Relaxed structures from a DFT study of HfCp2Me2 adsorbed on bare monoclinic WO3(001)

They can include metastable forms and reference structures, such as a clean host or a free molecule. Learned potentials proposed many of the starting structures, and made any amorphous part.

A slab (C12H16HfO96W32), relaxed in r2SCAN+rVV10 with the first 64 atoms held:
157
Lattice="10.4162 0 0 -0.0416 10.4161 0 0 0 37" pbc="T T F"
O 4.424 1.112 5
O 9.318 1.441 5.007
O 9.612 6.32 5
O 4.089 6.649 5.007
W 4.149 1.048 6.661
W 9.277 1.123 6.662
O 8.126 4.812 6.746
O 2.88 4.854 6.699
W 4.048 6.331 6.662
W 9.336 6.256 6.661
O 2.897 10.02 6.746
O 8.067 10.062 6.699
O 2.665 2.281 6.782
O 5.561 5.127 6.781
O 7.852 7.489 6.782
O 0.332 10.335 6.781
O 7.856 2.3 7.171
O 0.109 2.528 7.24
O 5.28 2.561 7.194
O 0.368 5.108 7.168
O 2.628 7.508 7.171
O 5.297 7.737 7.24
O 0.051 7.769 7.194
O 5.555 10.316 7.168
W 1.564 3.659 7.407
W 6.673 3.763 7.408
W 6.751 8.867 7.407
W 1.444 8.971 7.408
O 9.296 0.739 8.964
O 3.805 1.02 8.976
O 4.067 5.947 8.964
O 8.992 6.228 8.976
O 1.916 3.687 9.095
O 6.723 4.072 9.104
O 7.103 8.895 9.095
O 1.494 9.28 9.104
W 4.215 0.994 10.665
W 9.344 1.102 10.664
O 0.459 2.131 10.727
O 5.624 2.179 10.667
O 8.207 2.538 10.728
O 0.05 4.708 10.725
W 9.402 6.202 10.665
W 4.115 6.31 10.664
O 5.646 7.339 10.727
O 0.395 7.387 10.667
O 2.978 7.746 10.728
O 5.237 9.916 10.725
O 3.039 2.491 11.233
O 5.211 4.751 11.222
O 2.626 5.152 11.223
O 8.226 7.699 11.233
O -0.018 9.959 11.222
O 7.813 10.36 11.223
W 1.601 3.622 11.293
W 6.707 3.693 11.293
O 7.883 5.107 11.284
W 6.788 8.83 11.293
W 1.478 8.902 11.293
O 2.654 10.315 11.284
O 4.554 1.029 12.857
O 9.432 1.367 12.868
O 9.741 6.237 12.857
O 4.203 6.575 12.868
O 6.738 3.252 12.976
O 1.202 3.594 12.987
O 1.504 8.464 12.978
O 6.391 8.804 12.989
W 4.145 0.99 14.549
O 3.068 4.714 14.545
W 4.237 6.128 14.547
W 9.334 6.199 14.549
W 9.465 0.932 14.562
O 2.718 2.132 14.609
O 8.321 4.675 14.612
O 5.745 5.087 14.608
O 7.907 7.345 14.603
O 3.091 9.878 14.604
O 8.253 9.936 14.58
O 0.509 10.298 14.644
O 7.965 2.095 15.115
O 5.291 2.494 15.122
O 0.489 5.136 15.114
O 2.733 7.285 15.101
O 0.062 7.705 15.128
O 5.669 10.336 15.122
O 0.133 2.458 15.175
W 6.814 3.517 15.177
W 1.54 3.633 15.175
O 5.313 7.654 15.169
W 1.593 8.717 15.173
W 6.722 8.833 15.173
O 3.826 0.931 16.737
O 4.232 5.741 16.715
O 9.016 6.134 16.738
O 9.454 0.622 16.78
O 1.961 3.618 16.864
O 6.862 3.901 16.875
O 7.125 8.781 16.864
O 1.683 9.076 16.873
W 4.192 0.964 18.423
W 4.287 6.054 18.411
W 9.383 6.173 18.423
W 9.522 0.883 18.501
O 0.53 2.058 18.627
O 5.659 2.068 18.58
O 8.313 2.358 18.618
O 5.691 7.235 18.636
O 0.451 7.254 18.565
O 3.126 7.541 18.648
O 0.138 4.693 18.679
O 5.315 9.9 18.657
O 0.155 9.841 18.97
O 7.968 10.21 19.011
O 3.117 2.36 19.054
W 6.909 3.497 19.149
O 5.36 4.678 19.055
O 2.807 5.047 19.077
O 8.308 7.555 19.06
W 1.687 8.698 19.133
W 6.79 8.782 19.143
O 2.819 10.199 19.15
W 1.62 3.585 19.157
O 8.049 4.988 19.152
O 6.862 3.151 20.806
O 1.365 3.535 20.829
O 1.614 8.371 20.794
O 6.533 8.738 20.817
H 10.268 0.554 20.87
H 9.684 2.293 21
H 8.475 0.92 21.069
C 9.501 1.248 21.22
H 9.416 8.745 21.601
H 2.063 0.183 22.325
C 9.417 8.957 22.66
H 2.135 1.885 22.815
H 8.178 3.404 22.81
H 0.391 3.913 23.023
H 7.311 9.581 23.03
C 1.792 0.891 23.117
H 1.101 8.547 23.244
Hf 9.99 0.878 23.43
C 8.303 9.402 23.417
C 0.107 8.849 23.527
C 8.824 3.102 23.621
C 10.203 3.379 23.741
H 2.37 0.599 24.002
C 8.439 2.311 24.727
C 10.1 9.235 24.822
C 8.723 9.553 24.755
H 7.446 1.934 24.92
C 0.256 2.774 24.928
H 1.274 2.792 25.285
C 9.587 2.11 25.54
H 8.107 9.88 25.578
H 0.302 9.269 25.707
H 9.622 1.553 26.464

A slab (C12H16HfO96W32), relaxed in r2SCAN+rVV10 with the first 64 atoms held:
157
Lattice="10.4162 0 0 -0.0416 10.4161 0 0 0 37" pbc="T T F"
O 4.424 1.112 5
O 9.318 1.441 5.007
O 9.612 6.32 5
O 4.089 6.649 5.007
W 4.149 1.048 6.661
W 9.277 1.123 6.662
O 8.126 4.812 6.746
O 2.88 4.854 6.699
W 4.048 6.331 6.662
W 9.336 6.256 6.661
O 2.897 10.02 6.746
O 8.067 10.062 6.699
O 2.665 2.281 6.782
O 5.561 5.127 6.781
O 7.852 7.489 6.782
O 0.332 10.335 6.781
O 7.856 2.3 7.171
O 0.109 2.528 7.24
O 5.28 2.561 7.194
O 0.368 5.108 7.168
O 2.628 7.508 7.171
O 5.297 7.737 7.24
O 0.051 7.769 7.194
O 5.555 10.316 7.168
W 1.564 3.659 7.407
W 6.673 3.763 7.408
W 6.751 8.867 7.407
W 1.444 8.971 7.408
O 9.296 0.739 8.964
O 3.805 1.02 8.976
O 4.067 5.947 8.964
O 8.992 6.228 8.976
O 1.916 3.687 9.095
O 6.723 4.072 9.104
O 7.103 8.895 9.095
O 1.494 9.28 9.104
W 4.215 0.994 10.665
W 9.344 1.102 10.664
O 0.459 2.131 10.727
O 5.624 2.179 10.667
O 8.207 2.538 10.728
O 0.05 4.708 10.725
W 9.402 6.202 10.665
W 4.115 6.31 10.664
O 5.646 7.339 10.727
O 0.395 7.387 10.667
O 2.978 7.746 10.728
O 5.237 9.916 10.725
O 3.039 2.491 11.233
O 5.211 4.751 11.222
O 2.626 5.152 11.223
O 8.226 7.699 11.233
O -0.018 9.959 11.222
O 7.813 10.36 11.223
W 1.601 3.622 11.293
W 6.707 3.693 11.293
O 7.883 5.107 11.284
W 6.788 8.83 11.293
W 1.478 8.902 11.293
O 2.654 10.315 11.284
O 4.554 1.029 12.857
O 9.432 1.367 12.868
O 9.741 6.237 12.857
O 4.203 6.575 12.868
O 6.746 3.253 12.976
O 1.197 3.587 12.987
O 1.512 8.46 12.977
O 6.39 8.791 12.988
W 9.464 0.913 14.548
W 4.152 0.992 14.548
O 3.068 4.712 14.539
W 4.237 6.119 14.547
O 8.252 9.922 14.541
O 2.716 2.128 14.596
O 8.33 4.675 14.637
O 5.748 5.084 14.617
W 9.35 6.199 14.562
O 7.917 7.337 14.633
O 3.096 9.877 14.605
O 0.516 10.291 14.619
O 7.97 2.079 15.112
O 5.294 2.494 15.104
O 0.499 5.126 15.109
O 2.745 7.289 15.118
O 0.077 7.703 15.124
O 5.673 10.334 15.104
O 0.132 2.44 15.19
W 6.826 3.509 15.175
W 1.539 3.615 15.169
O 5.322 7.646 15.185
W 1.605 8.721 15.176
W 6.722 8.828 15.172
O 9.441 0.515 16.726
O 3.838 0.943 16.719
O 4.217 5.721 16.724
O 9.095 6.14 16.797
O 1.977 3.602 16.855
O 6.861 3.855 16.876
O 7.132 8.834 16.862
O 1.67 9.107 16.875
W 9.524 0.841 18.419
W 4.197 0.971 18.407
W 4.297 6.039 18.418
W 9.407 6.185 18.509
O 0.512 2.028 18.579
O 5.68 2.051 18.603
O 0.171 4.684 18.636
O 5.685 7.234 18.604
O 0.472 7.311 18.564
O 5.325 9.904 18.631
O 8.354 2.319 18.679
O 3.128 7.541 18.658
O 3.129 2.362 19.023
O 8.281 7.597 18.993
W 1.612 3.575 19.125
O 5.36 4.66 19.052
O 2.804 5.04 19.113
O 8.018 4.972 19.063
W 1.708 8.699 19.135
W 6.791 8.796 19.132
O 0.15 9.89 19.066
O 2.835 10.211 19.133
O 7.993 10.242 19.107
W 6.919 3.479 19.162
O 6.891 3.2 20.828
O 1.312 3.443 20.787
H -0.005 6.795 20.785
O 1.668 8.386 20.802
O 6.487 8.683 20.794
H 9.905 5.076 21.174
H 8.649 6.41 21.151
C 9.693 6.137 21.279
H 9.255 9.037 21.464
H 2.202 5.704 21.724
C 9.288 8.914 22.536
C 1.981 5.775 22.778
H 7.303 8.032 22.993
H 0.915 9.633 23.046
H 0.995 3.83 23.197
H 2.708 7.81 23.297
C 8.258 8.385 23.345
Hf 10.18 6.745 23.448
C -0.027 9.22 23.37
C 1.348 4.782 23.559
C 2.238 6.89 23.606
H 7.673 5.605 23.997
H 8.899 4.331 24.088
C 8.678 5.367 24.365
C 8.711 8.376 24.681
C 10.026 8.893 24.701
C 1.224 5.275 24.876
C 1.773 6.577 24.909
H 8.627 5.398 25.458
H 8.156 8.016 25.533
H 0.225 9.031 25.577
H 0.767 4.756 25.704
H 1.843 7.213 25.778

A slab (C12H16HfO96W32), relaxed in r2SCAN+rVV10 with the first 64 atoms held:
157
Lattice="10.4162 0 0 -0.0416 10.4161 0 0 0 37" pbc="T T F"
O 4.424 1.112 5
O 9.318 1.441 5.007
O 9.612 6.32 5
O 4.089 6.649 5.007
W 4.149 1.048 6.661
W 9.277 1.123 6.662
O 8.126 4.812 6.746
O 2.88 4.854 6.699
W 4.048 6.331 6.662
W 9.336 6.256 6.661
O 2.897 10.02 6.746
O 8.067 10.062 6.699
O 2.665 2.281 6.782
O 5.561 5.127 6.781
O 7.852 7.489 6.782
O 0.332 10.335 6.781
O 7.856 2.3 7.171
O 0.109 2.528 7.24
O 5.28 2.561 7.194
O 0.368 5.108 7.168
O 2.628 7.508 7.171
O 5.297 7.737 7.24
O 0.051 7.769 7.194
O 5.555 10.316 7.168
W 1.564 3.659 7.407
W 6.673 3.763 7.408
W 6.751 8.867 7.407
W 1.444 8.971 7.408
O 9.296 0.739 8.964
O 3.805 1.02 8.976
O 4.067 5.947 8.964
O 8.992 6.228 8.976
O 1.916 3.687 9.095
O 6.723 4.072 9.104
O 7.103 8.895 9.095
O 1.494 9.28 9.104
W 4.215 0.994 10.665
W 9.344 1.102 10.664
O 0.459 2.131 10.727
O 5.624 2.179 10.667
O 8.207 2.538 10.728
O 0.05 4.708 10.725
W 9.402 6.202 10.665
W 4.115 6.31 10.664
O 5.646 7.339 10.727
O 0.395 7.387 10.667
O 2.978 7.746 10.728
O 5.237 9.916 10.725
O 3.039 2.491 11.233
O 5.211 4.751 11.222
O 2.626 5.152 11.223
O 8.226 7.699 11.233
O -0.018 9.959 11.222
O 7.813 10.36 11.223
W 1.601 3.622 11.293
W 6.707 3.693 11.293
O 7.883 5.107 11.284
W 6.788 8.83 11.293
W 1.478 8.902 11.293
O 2.654 10.315 11.284
O 4.554 1.029 12.857
O 9.432 1.367 12.868
O 9.741 6.237 12.857
O 4.203 6.575 12.868
O 6.745 3.251 12.976
O 1.204 3.587 12.988
O 1.513 8.459 12.976
O 6.395 8.791 12.989
W 9.47 0.917 14.549
W 4.154 0.989 14.548
W 4.242 6.123 14.548
O 2.717 2.127 14.608
O 3.075 4.712 14.551
O 8.331 4.673 14.632
O 5.752 5.087 14.612
W 9.352 6.196 14.563
O 7.92 7.338 14.646
O 3.098 9.875 14.604
O 8.257 9.924 14.553
O 0.52 10.294 14.615
O 7.97 2.08 15.114
O 5.292 2.495 15.106
O 0.504 5.127 15.105
O 2.746 7.289 15.119
O 0.077 7.705 15.121
O 5.677 10.338 15.096
O 0.132 2.445 15.185
W 6.825 3.508 15.17
W 1.544 3.616 15.175
O 5.323 7.651 15.18
W 1.605 8.72 15.175
W 6.726 8.832 15.175
O 9.463 0.531 16.73
O 3.846 0.925 16.729
O 4.237 5.74 16.726
O 9.112 6.126 16.79
O 1.968 3.599 16.864
O 6.856 3.861 16.872
O 7.111 8.849 16.871
O 1.668 9.106 16.873
W 9.529 0.844 18.425
W 4.196 0.968 18.418
W 4.3 6.051 18.423
W 9.414 6.18 18.505
O 0.513 2.03 18.635
O 5.676 2.061 18.581
O 0.167 4.676 18.648
O 5.683 7.248 18.644
O 0.474 7.302 18.57
O 8.356 2.334 18.655
O 3.127 7.551 18.651
O 5.323 9.915 18.696
O 3.132 2.367 19.042
O 8.002 4.983 19.046
O 8.285 7.612 18.953
W 6.918 3.48 19.136
O 5.355 4.665 19.051
O 2.803 5.051 19.104
W 1.704 8.701 19.138
O 0.144 9.882 19.056
O 2.82 10.219 19.132
O 7.991 10.264 19.104
W 1.62 3.582 19.152
W 6.809 8.8 19.156
O 6.893 3.187 20.806
O 1.335 3.497 20.82
O 1.674 8.383 20.802
O 6.567 8.673 20.828
H 0.02 6.78 20.898
H 8.614 6.492 21.021
H 9.778 5.07 21.077
C 9.62 6.137 21.223
H 2.03 5.912 21.892
H 7.453 4.524 22.592
H 0.007 9.086 22.571
H 6.732 7.112 22.738
C 1.747 5.99 22.93
H 8.674 9.044 22.865
C 9.648 8.745 23.266
H 1.118 3.91 23.41
C 7.63 5.19 23.424
H 2.073 8.14 23.378
C 7.237 6.545 23.507
Hf 9.771 6.521 23.483
C 1.263 4.929 23.736
C 1.775 7.161 23.715
H 9.796 9.298 24.201
C 8.318 4.861 24.613
C 7.666 7.052 24.752
H 8.744 3.898 24.852
C 1.015 5.445 25.026
C 1.31 6.828 25.011
H 7.529 8.063 25.103
C 8.341 6.017 25.438
H 1.201 7.511 25.84
H 0.639 4.887 25.869
H 8.784 6.09 26.419

A slab (C12H16HfO96W32), relaxed in r2SCAN+rVV10 with the first 64 atoms held:
157
Lattice="10.4162 0 0 -0.0416 10.4161 0 0 0 37" pbc="T T F"
O 4.424 1.112 5
O 9.318 1.441 5.007
O 9.612 6.32 5
O 4.089 6.649 5.007
W 4.149 1.048 6.661
W 9.277 1.123 6.662
O 8.126 4.812 6.746
O 2.88 4.854 6.699
W 4.048 6.331 6.662
W 9.336 6.256 6.661
O 2.897 10.02 6.746
O 8.067 10.062 6.699
O 2.665 2.281 6.782
O 5.561 5.127 6.781
O 7.852 7.489 6.782
O 0.332 10.335 6.781
O 7.856 2.3 7.171
O 0.109 2.528 7.24
O 5.28 2.561 7.194
O 0.368 5.108 7.168
O 2.628 7.508 7.171
O 5.297 7.737 7.24
O 0.051 7.769 7.194
O 5.555 10.316 7.168
W 1.564 3.659 7.407
W 6.673 3.763 7.408
W 6.751 8.867 7.407
W 1.444 8.971 7.408
O 9.296 0.739 8.964
O 3.805 1.02 8.976
O 4.067 5.947 8.964
O 8.992 6.228 8.976
O 1.916 3.687 9.095
O 6.723 4.072 9.104
O 7.103 8.895 9.095
O 1.494 9.28 9.104
W 4.215 0.994 10.665
W 9.344 1.102 10.664
O 0.459 2.131 10.727
O 5.624 2.179 10.667
O 8.207 2.538 10.728
O 0.05 4.708 10.725
W 9.402 6.202 10.665
W 4.115 6.31 10.664
O 5.646 7.339 10.727
O 0.395 7.387 10.667
O 2.978 7.746 10.728
O 5.237 9.916 10.725
O 3.039 2.491 11.233
O 5.211 4.751 11.222
O 2.626 5.152 11.223
O 8.226 7.699 11.233
O -0.018 9.959 11.222
O 7.813 10.36 11.223
W 1.601 3.622 11.293
W 6.707 3.693 11.293
O 7.883 5.107 11.284
W 6.788 8.83 11.293
W 1.478 8.902 11.293
O 2.654 10.315 11.284
O 4.554 1.029 12.857
O 9.432 1.367 12.868
O 9.741 6.237 12.857
O 4.203 6.575 12.868
O 6.741 3.253 12.976
O 1.205 3.585 12.989
O 1.516 8.463 12.977
O 6.388 8.798 12.987
W 9.466 0.919 14.55
O 3.067 4.718 14.547
W 4.238 6.127 14.549
W 9.338 6.199 14.548
W 4.164 0.991 14.562
O 2.731 2.13 14.638
O 8.324 4.67 14.61
O 5.747 5.087 14.62
O 7.903 7.338 14.599
O 3.1 9.884 14.639
O 8.26 9.924 14.55
O 0.519 10.297 14.62
O 7.972 2.084 15.117
O 5.303 2.498 15.119
O 0.486 5.131 15.103
O 2.74 7.291 15.114
O 0.062 7.703 15.105
O 5.689 10.337 15.108
O 0.135 2.446 15.18
W 6.83 3.515 15.182
W 1.538 3.625 15.17
O 5.319 7.654 15.184
W 1.593 8.719 15.174
W 6.73 8.826 15.173
O 9.454 0.546 16.735
O 4.23 5.739 16.725
O 9.018 6.148 16.725
O 3.923 0.934 16.792
O 1.939 3.635 16.863
O 6.888 3.888 16.882
O 7.161 8.805 16.86
O 1.621 9.068 16.876
W 9.521 0.853 18.432
W 4.294 6.067 18.418
W 9.378 6.165 18.413
W 4.227 0.953 18.505
O 0.488 2.048 18.633
O 5.686 2.098 18.614
O 0.135 4.706 18.634
O 5.698 7.245 18.615
O 0.436 7.273 18.6
O 5.35 9.882 18.624
O 8.342 2.342 18.689
O 3.122 7.551 18.651
O 3.087 2.399 18.975
O 8.313 7.572 19.045
W 1.626 3.595 19.132
O 5.367 4.689 19.071
O 8.049 5.009 19.137
O 2.8 5.064 19.09
W 1.673 8.691 19.147
W 6.818 8.785 19.145
O 0.121 9.88 19.064
O 2.765 10.198 19.053
O 7.983 10.256 19.098
W 6.914 3.495 19.171
O 6.88 3.2 20.837
O 1.343 3.524 20.802
O 1.675 8.387 20.813
O 6.518 8.697 20.809
H 3.717 1.485 20.877
H 4.333 10.188 21.031
H 5.507 1.204 21.135
C 4.495 0.825 21.266
H 4.161 3.727 21.699
H 1.338 1.512 22.155
H 1.397 10.212 22.598
C 4.106 3.49 22.751
H 3.432 8.406 22.846
C 1.636 0.814 22.945
H 5.967 9.266 22.984
H 1.934 3.632 23.185
H 6.236 3.097 23.262
Hf 3.803 1.087 23.437
C 2.934 3.445 23.536
C 5.207 3.16 23.582
C 3.865 8.989 23.646
C 5.197 9.453 23.716
H 0.968 1.004 23.794
C 3.171 9.466 24.78
C 4.713 2.925 24.882
C 3.307 3.077 24.851
C 5.326 10.234 24.885
H 2.13 9.294 25.001
H 6.267 0.313 25.218
C 4.069 10.245 25.546
H 5.301 2.651 25.743
H 2.634 2.947 25.686
H 3.883 0.333 26.473

A slab (C12H16HfO96W32), relaxed in r2SCAN+rVV10 with the first 64 atoms held:
157
Lattice="10.4162 0 0 -0.0416 10.4161 0 0 0 37" pbc="T T F"
O 4.424 1.112 5
O 9.318 1.441 5.007
O 9.612 6.32 5
O 4.089 6.649 5.007
W 4.149 1.048 6.661
W 9.277 1.123 6.662
O 8.126 4.812 6.746
O 2.88 4.854 6.699
W 4.048 6.331 6.662
W 9.336 6.256 6.661
O 2.897 10.02 6.746
O 8.067 10.062 6.699
O 2.665 2.281 6.782
O 5.561 5.127 6.781
O 7.852 7.489 6.782
O 0.332 10.335 6.781
O 7.856 2.3 7.171
O 0.109 2.528 7.24
O 5.28 2.561 7.194
O 0.368 5.108 7.168
O 2.628 7.508 7.171
O 5.297 7.737 7.24
O 0.051 7.769 7.194
O 5.555 10.316 7.168
W 1.564 3.659 7.407
W 6.673 3.763 7.408
W 6.751 8.867 7.407
W 1.444 8.971 7.408
O 9.296 0.739 8.964
O 3.805 1.02 8.976
O 4.067 5.947 8.964
O 8.992 6.228 8.976
O 1.916 3.687 9.095
O 6.723 4.072 9.104
O 7.103 8.895 9.095
O 1.494 9.28 9.104
W 4.215 0.994 10.665
W 9.344 1.102 10.664
O 0.459 2.131 10.727
O 5.624 2.179 10.667
O 8.207 2.538 10.728
O 0.05 4.708 10.725
W 9.402 6.202 10.665
W 4.115 6.31 10.664
O 5.646 7.339 10.727
O 0.395 7.387 10.667
O 2.978 7.746 10.728
O 5.237 9.916 10.725
O 3.039 2.491 11.233
O 5.211 4.751 11.222
O 2.626 5.152 11.223
O 8.226 7.699 11.233
O -0.018 9.959 11.222
O 7.813 10.36 11.223
W 1.601 3.622 11.293
W 6.707 3.693 11.293
O 7.883 5.107 11.284
W 6.788 8.83 11.293
W 1.478 8.902 11.293
O 2.654 10.315 11.284
O 4.554 1.029 12.857
O 9.432 1.367 12.868
O 9.741 6.237 12.857
O 4.203 6.575 12.868
O 6.751 3.254 12.977
O 1.209 3.596 12.988
O 1.527 8.483 13.002
O 6.404 8.788 12.99
W 4.193 1.032 14.558
W 9.45 0.957 14.56
O 2.72 2.136 14.604
O 3.075 4.728 14.581
O 8.34 4.665 14.628
O 5.755 5.09 14.607
W 4.26 6.143 14.553
W 9.367 6.195 14.559
O 8.26 9.924 14.574
O 7.915 7.323 14.67
O 3.087 9.894 14.674
O 0.515 10.303 14.651
O 7.958 2.079 15.124
O 5.301 2.514 15.098
O 0.498 5.129 15.113
O 2.72 7.31 15.096
O 0.078 7.725 15.064
W 1.603 8.744 15.072
O 5.676 10.335 15.079
O 0.13 2.452 15.171
W 6.845 3.549 15.179
W 1.567 3.619 15.185
O 5.315 7.658 15.169
W 6.747 8.837 15.187
O 9.45 0.553 16.741
O 3.897 0.982 16.709
O 4.226 5.784 16.73
O 9.142 6.168 16.774
O 1.966 3.572 16.879
O 6.884 3.928 16.871
O 7.079 8.863 16.892
O 1.576 9.013 16.916
W 9.446 0.891 18.434
W 4.237 1.023 18.401
W 4.258 6.064 18.434
O 5.675 2.174 18.54
W 9.38 6.149 18.484
O 8.325 2.361 18.641
O 0.479 2.06 18.706
O 0.215 4.735 18.663
O 5.612 7.335 18.703
O 3.061 7.553 18.701
O 0.442 7.33 18.831
W 1.633 8.777 18.796
O 5.35 10.023 18.83
O 2.801 10.206 18.929
O 8.251 7.585 18.98
O 3.131 2.33 19.143
O 5.424 4.769 19.091
O 2.85 5.008 19.11
O 0.17 9.934 19.095
O 8.02 10.248 19.143
W 1.604 3.539 19.19
W 6.885 3.522 19.191
O 8.095 4.991 19.154
W 6.781 8.773 19.213
O 6.865 3.182 20.85
O 1.333 3.528 20.87
H 0.125 5.768 20.899
H 9.256 7.063 20.929
O 1.879 8.703 20.899
O 6.587 8.672 20.902
H 3.868 9.303 21.088
H 2.693 0.199 21.202
H 8.935 9.548 21.378
H 2.762 5.42 21.5
C 9.925 6.428 21.517
C 2.881 9.582 21.461
H 9.29 5.781 22.127
H 0.66 0.55 22.229
C 9.42 9.451 22.337
C 2.565 5.875 22.459
H 4.113 7.458 22.599
Hf 0.914 7.8 22.576
H 2.884 9.496 22.553
C 0.113 10.191 22.786
C 3.265 6.952 23.036
H 0.845 4.682 23.184
H 8.237 7.841 23.303
C 1.539 5.489 23.353
C 9.057 8.54 23.357
C 0.47 9.72 24.072
C 2.651 7.27 24.27
C 9.956 8.706 24.432
C 1.589 6.346 24.472
H 1.268 10.101 24.692
H 2.965 8.039 24.96
H 0.951 6.293 25.339
H 9.93 8.177 25.37

A slab (C12H16HfO96W32), relaxed in r2SCAN+rVV10 with the first 64 atoms held:
157
Lattice="10.4162 0 0 -0.0416 10.4161 0 0 0 37" pbc="T T F"
O 4.424 1.112 5
O 9.318 1.441 5.007
O 9.612 6.32 5
O 4.089 6.649 5.007
W 4.149 1.048 6.661
W 9.277 1.123 6.662
O 8.126 4.812 6.746
O 2.88 4.854 6.699
W 4.048 6.331 6.662
W 9.336 6.256 6.661
O 2.897 10.02 6.746
O 8.067 10.062 6.699
O 2.665 2.281 6.782
O 5.561 5.127 6.781
O 7.852 7.489 6.782
O 0.332 10.335 6.781
O 7.856 2.3 7.171
O 0.109 2.528 7.24
O 5.28 2.561 7.194
O 0.368 5.108 7.168
O 2.628 7.508 7.171
O 5.297 7.737 7.24
O 0.051 7.769 7.194
O 5.555 10.316 7.168
W 1.564 3.659 7.407
W 6.673 3.763 7.408
W 6.751 8.867 7.407
W 1.444 8.971 7.408
O 9.296 0.739 8.964
O 3.805 1.02 8.976
O 4.067 5.947 8.964
O 8.992 6.228 8.976
O 1.916 3.687 9.095
O 6.723 4.072 9.104
O 7.103 8.895 9.095
O 1.494 9.28 9.104
W 4.215 0.994 10.665
W 9.344 1.102 10.664
O 0.459 2.131 10.727
O 5.624 2.179 10.667
O 8.207 2.538 10.728
O 0.05 4.708 10.725
W 9.402 6.202 10.665
W 4.115 6.31 10.664
O 5.646 7.339 10.727
O 0.395 7.387 10.667
O 2.978 7.746 10.728
O 5.237 9.916 10.725
O 3.039 2.491 11.233
O 5.211 4.751 11.222
O 2.626 5.152 11.223
O 8.226 7.699 11.233
O -0.018 9.959 11.222
O 7.813 10.36 11.223
W 1.601 3.622 11.293
W 6.707 3.693 11.293
O 7.883 5.107 11.284
W 6.788 8.83 11.293
W 1.478 8.902 11.293
O 2.654 10.315 11.284
O 4.554 1.029 12.857
O 9.432 1.367 12.868
O 9.741 6.237 12.857
O 4.203 6.575 12.868
O 6.738 3.243 12.975
O 1.198 3.598 12.987
O 1.517 8.473 12.991
O 6.402 8.802 12.997
W 4.146 1.007 14.55
O 3.065 4.722 14.549
W 4.25 6.118 14.546
W 9.332 6.185 14.549
W 9.47 0.928 14.552
O 2.712 2.134 14.588
O 8.324 4.66 14.591
O 5.752 5.082 14.594
O 7.911 7.34 14.621
O 3.094 9.882 14.636
O 8.257 9.922 14.572
O 0.523 10.295 14.625
O 7.963 2.077 15.114
O 5.289 2.495 15.114
O 0.488 5.138 15.118
O 2.736 7.301 15.113
O 0.075 7.712 15.112
O 5.676 10.332 15.117
O 0.125 2.454 15.162
W 6.826 3.508 15.172
W 1.538 3.63 15.174
O 5.325 7.656 15.168
W 1.594 8.717 15.151
W 6.727 8.838 15.172
O 9.476 0.575 16.707
O 3.828 0.969 16.725
O 4.251 5.741 16.697
O 9.02 6.123 16.709
O 1.956 3.584 16.857
O 6.875 3.895 16.865
O 7.115 8.808 16.893
O 1.635 9.07 16.907
W 9.475 0.899 18.403
W 4.187 0.985 18.414
W 4.261 6.042 18.397
W 9.369 6.132 18.4
O 5.623 2.14 18.644
O 8.287 2.327 18.631
O 0.4 7.343 18.6
O 3.071 7.527 18.637
O 5.397 9.979 18.639
O 0.443 2.108 18.717
O 0.207 4.768 18.656
O 5.643 7.317 18.661
W 1.651 8.736 18.947
O 8.263 7.552 19.039
W 6.808 8.77 19.045
O 0.202 9.954 19.024
O 3.069 2.314 19.104
O 5.432 4.76 19.079
O 2.862 5.002 19.067
O 8.103 4.976 19.148
O 2.882 10.143 19.133
O 8.043 10.213 19.074
W 6.88 3.501 19.195
W 1.604 3.562 19.215
O 1.521 8.402 20.772
O 6.521 8.767 20.812
O 6.896 3.205 20.865
O 1.348 3.597 20.888
H 5.446 0.973 21.026
H 3.754 7.068 20.981
H 9.926 8.596 21.185
H 6.193 5.901 21.303
H 0.211 6.968 21.44
C 0.387 8.045 21.538
C 4.285 6.891 21.907
C 5.271 0.664 22.046
H 3.158 10.252 22.025
C 5.556 6.288 22.085
C 4.105 0.059 22.573
H 0.576 8.282 22.586
Hf 5.787 8.709 22.704
H 7.218 1.177 22.963
C 6.225 0.77 23.074
C 3.799 7.274 23.174
H 8.338 7.699 23.264
H 2.854 7.759 23.362
C 5.856 6.313 23.461
H 8.383 9.446 23.557
C 7.789 8.54 23.704
H 6.755 5.934 23.918
C 4.295 10.244 23.956
C 4.778 6.935 24.138
C 5.649 0.253 24.259
H 3.592 9.816 24.653
H 7.746 8.355 24.783
H 6.132 0.191 25.223
H 4.711 7.108 25.202
